Relaxed structures: Pnma GeSe(100) on F-43m BP(110)

5 cells of GeSe(100) on 6 of BP(110), with [001] along [001]; the film is strained by +1.5% and −1.0% in the plane and +0.2% along its normal. The learned potential PET-MAD placed the film on the substrate, for up to three pairs of terminations. DFT then relaxed up to 6 Å on each side of the interface, with the rest of the substrate held and the rest of the film rigid, and the same atoms of each slab alone.

The interface (84 B, 50 Ge, 84 P and 50 Se atoms), relaxed in r2SCAN+rVV10:
268
Lattice="0 4.527 0 -19.2062 0 0 0 0 61.44" pbc="T T F"
P -16.005 1.087 6.522
P -12.804 1.087 6.522
P -9.603 1.087 6.522
P -6.402 1.087 6.522
P -3.201 1.087 6.522
P 0.001 1.087 6.522
B -17.605 2.029 6.992
B -14.404 2.029 6.992
B -11.203 2.029 6.992
B -8.002 2.029 6.992
B -4.801 2.029 6.992
B -1.6 2.029 6.992
B -16.005 0.004 8.24
B -12.804 0.004 8.24
B -9.603 0.004 8.24
B -6.402 0.004 8.24
B -3.201 0.004 8.24
B 0 0.004 8.24
P -17.605 3.427 8.263
P -14.405 3.427 8.263
P -11.204 3.427 8.263
P -8.002 3.427 8.263
P -4.801 3.427 8.263
P -1.6 3.427 8.263
P -16.004 1.128 9.86
P -12.803 1.128 9.86
P -9.602 1.128 9.86
P -6.401 1.128 9.86
P -3.2 1.128 9.86
P 0.001 1.128 9.86
B -17.605 2.262 9.873
B -14.404 2.262 9.873
B -11.203 2.262 9.873
B -8.002 2.262 9.873
B -4.801 2.262 9.873
B -1.6 2.262 9.873
B -16.005 0 11.467
B -12.804 0 11.467
B -9.603 0 11.467
B -6.402 0 11.467
B -3.201 0 11.467
B 0 0 11.467
P -17.606 3.395 11.467
P -14.405 3.395 11.467
P -11.204 3.395 11.467
P -8.003 3.395 11.467
P -4.802 3.395 11.467
P -1.601 3.395 11.467
P -16.005 1.132 13.067
P -12.804 1.132 13.067
P -9.603 1.132 13.067
P -6.402 1.132 13.067
P -3.201 1.132 13.067
P 0 1.132 13.067
B -17.606 2.264 13.067
B -14.405 2.264 13.067
B -11.204 2.264 13.067
B -8.003 2.264 13.067
B -4.802 2.264 13.067
B -1.601 2.264 13.067
B -16.005 0 14.668
B -12.804 0 14.668
B -9.603 0 14.668
B -6.402 0 14.668
B -3.201 0 14.668
B 0 0 14.668
P -17.606 3.395 14.668
P -14.405 3.395 14.668
P -11.204 3.395 14.668
P -8.003 3.395 14.668
P -4.802 3.395 14.668
P -1.601 3.395 14.668
P -16.005 1.132 16.268
P -12.804 1.132 16.268
P -9.603 1.132 16.268
P -6.402 1.132 16.268
P -3.201 1.132 16.268
P 0 1.132 16.268
B -17.606 2.264 16.268
B -14.405 2.264 16.268
B -11.204 2.264 16.268
B -8.003 2.264 16.268
B -4.802 2.264 16.268
B -1.601 2.264 16.268
B -16.005 0 17.869
B -12.804 0 17.869
B -9.603 0 17.869
B -6.402 0 17.869
B -3.201 0 17.869
B 0 0 17.869
P -17.606 3.395 17.869
P -14.405 3.395 17.869
P -11.204 3.395 17.869
P -8.003 3.395 17.869
P -4.802 3.395 17.869
P -1.601 3.395 17.869
P -16.005 1.132 19.469
P -12.804 1.132 19.469
P -9.603 1.132 19.469
P -6.402 1.132 19.469
P -3.201 1.132 19.469
P 0 1.132 19.469
B -17.606 2.264 19.469
B -14.405 2.264 19.469
B -11.204 2.264 19.469
B -8.003 2.264 19.469
B -4.802 2.264 19.469
B -1.601 2.264 19.469
B -16.005 0 21.07
B -12.804 0 21.07
B -9.603 0 21.07
B -6.402 0 21.07
B -3.201 0 21.07
B 0 0 21.07
P -17.606 3.395 21.07
P -14.405 3.395 21.07
P -11.204 3.395 21.07
P -8.003 3.395 21.07
P -4.802 3.395 21.07
P -1.601 3.395 21.07
P -12.794 1.144 22.64
B -14.402 2.261 22.638
P -19.204 1.117 22.688
P -16.009 1.134 22.669
P -9.6 1.138 22.667
P -6.402 1.126 22.686
P -3.201 1.115 22.694
B -17.607 2.26 22.675
B -11.196 2.267 22.672
B -8.003 2.268 22.667
B -4.801 2.256 22.688
B -1.599 2.253 22.688
B -12.785 0.017 24.215
P -14.398 3.416 24.199
B -9.615 0.024 24.273
P -17.592 3.374 24.291
P -11.195 3.422 24.271
P -8.015 3.398 24.267
P -4.811 3.369 24.313
P -1.595 3.368 24.311
B -19.196 4.505 24.306
B -16.001 4.52 24.264
B -6.409 4.513 24.295
B -3.2 4.498 24.31
B -14.386 2.267 25.735
P -12.782 1.192 25.764
B -8.035 2.26 25.844
P -19.177 1.107 25.92
P -15.96 1.11 25.88
P -6.448 1.092 25.92
P -3.205 1.094 25.923
P -9.629 1.163 25.885
B -17.566 2.227 25.9
B -4.821 2.195 25.92
B -1.587 2.219 25.924
B -11.202 2.35 25.93
P -14.296 3.371 27.301
B -12.87 0.135 27.358
B -9.541 0.141 27.549
P -8.123 3.319 27.465
P -4.836 3.339 27.506
P -17.534 3.351 27.503
P -1.572 3.354 27.526
P -11.228 3.658 27.547
B -15.92 4.445 27.474
B -6.465 4.401 27.481
B -19.151 4.47 27.487
B -3.207 4.452 27.489
Ge -13.489 1.629 28.701
Ge -8.949 1.645 29.15
Se -6.656 0.609 29.383
Se -15.621 0.697 29.41
Se -3.234 0.727 29.399
Se -19.041 0.753 29.402
Se -11.573 2.692 29.662
Ge -5.018 2.389 29.76
Ge -17.335 2.53 29.82
Ge -1.548 2.501 29.833
Se -10.55 0.905 32.59
Se -14.325 0.992 32.589
Ge -4.8 2.523 32.6
Se -18.161 0.869 32.703
Se -6.722 0.889 32.663
Se -2.839 0.869 32.687
Ge -8.632 2.332 33.297
Ge -0.932 2.328 33.327
Ge -16.263 2.34 33.409
Ge -12.4 2.345 33.403
Ge -18.181 3.832 35.538
Ge -14.34 3.832 35.538
Ge -10.499 3.832 35.538
Ge -6.657 3.832 35.538
Ge -2.816 3.832 35.538
Se -16.26 0.996 35.798
Se -12.419 0.996 35.798
Se -8.578 0.996 35.798
Se -4.736 0.996 35.798
Se -0.895 0.996 35.798
Se -18.18 3.258 38.033
Se -14.339 3.258 38.033
Se -10.498 3.258 38.033
Se -6.657 3.258 38.033
Se -2.816 3.258 38.033
Ge -16.26 1.567 38.294
Ge -12.419 1.567 38.294
Ge -8.578 1.567 38.294
Ge -4.736 1.567 38.294
Ge -0.895 1.567 38.294
Ge -18.181 0.521 41.002
Ge -14.34 0.521 41.002
Ge -10.498 0.521 41.002
Ge -6.657 0.521 41.002
Ge -2.816 0.521 41.002
Se -16.26 3.356 41.262
Se -12.419 3.356 41.262
Se -8.578 3.356 41.262
Se -4.736 3.356 41.262
Se -0.895 3.356 41.262
Se -18.181 1.093 43.498
Se -14.339 1.093 43.498
Se -10.498 1.093 43.498
Se -6.657 1.093 43.498
Se -2.816 1.093 43.498
Ge -16.26 2.785 43.758
Ge -12.419 2.785 43.758
Ge -8.578 2.785 43.758
Ge -4.736 2.785 43.758
Ge -0.895 2.785 43.758
Ge -18.181 3.832 46.466
Ge -14.34 3.832 46.466
Ge -10.499 3.832 46.466
Ge -6.657 3.832 46.466
Ge -2.816 3.832 46.466
Se -16.26 0.996 46.726
Se -12.419 0.996 46.726
Se -8.578 0.996 46.726
Se -4.736 0.996 46.726
Se -0.895 0.996 46.726
Se -18.18 3.258 48.962
Se -14.339 3.258 48.962
Se -10.498 3.258 48.962
Se -6.657 3.258 48.962
Se -2.816 3.258 48.962
Ge -16.26 1.567 49.222
Ge -12.419 1.567 49.222
Ge -8.578 1.567 49.222
Ge -4.736 1.567 49.222
Ge -0.895 1.567 49.222
Ge -18.186 0.498 52.06
Ge -14.344 0.498 52.06
Ge -10.503 0.498 52.06
Ge -6.662 0.498 52.06
Ge -2.821 0.498 52.06
Se -16.264 3.323 52.264
Se -12.423 3.323 52.264
Se -8.582 3.323 52.264
Se -4.741 3.323 52.264
Se -0.899 3.323 52.264
Se -18.186 1.069 54.534
Se -14.345 1.069 54.534
Se -10.504 1.069 54.534
Se -6.662 1.069 54.534
Se -2.821 1.069 54.534
Ge -16.268 2.779 54.734
Ge -12.427 2.779 54.734
Ge -8.585 2.779 54.734
Ge -4.744 2.779 54.734
Ge -0.903 2.779 54.734

The strained slab of Pnma GeSe(100) alone (50 Ge and 50 Se atoms), relaxed in r2SCAN+rVV10:
100
Lattice="0 4.527 0 -19.2062 0 0 0 0 38.4" pbc="T T F"
Ge -18.185 0.312 6.886
Ge -14.343 0.313 6.883
Ge -10.503 0.313 6.884
Ge -6.661 0.312 6.886
Ge -2.821 0.313 6.885
Se -16.263 3.133 7.073
Se -12.423 3.134 7.071
Se -8.583 3.134 7.072
Se -4.74 3.133 7.073
Se -0.9 3.134 7.073
Se -14.342 0.862 9.349
Se -10.5 0.863 9.349
Se -18.183 0.862 9.351
Se -6.659 0.863 9.351
Se -2.818 0.862 9.351
Ge -16.263 2.567 9.557
Ge -12.422 2.567 9.555
Ge -8.58 2.568 9.557
Ge -4.738 2.567 9.557
Ge -0.898 2.567 9.556
Ge -18.15 3.611 12.357
Ge -14.308 3.611 12.357
Ge -10.467 3.611 12.357
Ge -6.626 3.611 12.357
Ge -2.785 3.611 12.357
Se -16.229 0.776 12.617
Se -12.388 0.776 12.617
Se -8.546 0.776 12.617
Se -4.705 0.776 12.617
Se -0.864 0.776 12.617
Se -18.149 3.038 14.853
Se -14.308 3.038 14.853
Se -10.467 3.038 14.853
Se -6.625 3.038 14.853
Se -2.784 3.038 14.853
Ge -16.229 1.347 15.113
Ge -12.388 1.347 15.113
Ge -8.546 1.347 15.113
Ge -4.705 1.347 15.113
Ge -0.864 1.347 15.113
Ge -18.149 0.301 17.821
Ge -14.308 0.301 17.821
Ge -10.467 0.301 17.821
Ge -6.626 0.301 17.821
Ge -2.784 0.301 17.821
Se -16.229 3.136 18.081
Se -12.388 3.136 18.081
Se -8.546 3.136 18.081
Se -4.705 3.136 18.081
Se -0.864 3.136 18.081
Se -18.149 0.874 20.317
Se -14.308 0.874 20.317
Se -10.467 0.874 20.317
Se -6.625 0.874 20.317
Se -2.784 0.874 20.317
Ge -16.229 2.565 20.577
Ge -12.387 2.565 20.577
Ge -8.546 2.565 20.577
Ge -4.705 2.565 20.577
Ge -0.864 2.565 20.577
Ge -18.15 3.611 23.285
Ge -14.308 3.611 23.285
Ge -10.467 3.611 23.285
Ge -6.626 3.611 23.285
Ge -2.785 3.611 23.285
Se -16.229 0.776 23.545
Se -12.388 0.776 23.545
Se -8.546 0.776 23.545
Se -4.705 0.776 23.545
Se -0.864 0.776 23.545
Se -18.149 3.038 25.781
Se -14.308 3.038 25.781
Se -10.467 3.038 25.781
Se -6.625 3.038 25.781
Se -2.784 3.038 25.781
Ge -16.229 1.347 26.041
Ge -12.388 1.347 26.041
Ge -8.546 1.347 26.041
Ge -4.705 1.347 26.041
Ge -0.864 1.347 26.041
Ge -18.154 0.278 28.879
Ge -14.313 0.278 28.879
Ge -10.472 0.278 28.879
Ge -6.631 0.278 28.879
Ge -2.789 0.278 28.879
Se -16.233 3.103 29.084
Se -12.392 3.103 29.084
Se -8.55 3.103 29.084
Se -4.709 3.103 29.084
Se -0.868 3.103 29.084
Se -18.155 0.849 31.354
Se -14.313 0.849 31.354
Se -10.472 0.849 31.354
Se -6.631 0.849 31.354
Se -2.79 0.849 31.354
Ge -16.237 2.559 31.554
Ge -12.395 2.559 31.554
Ge -8.554 2.559 31.554
Ge -4.713 2.559 31.554
Ge -0.872 2.559 31.554
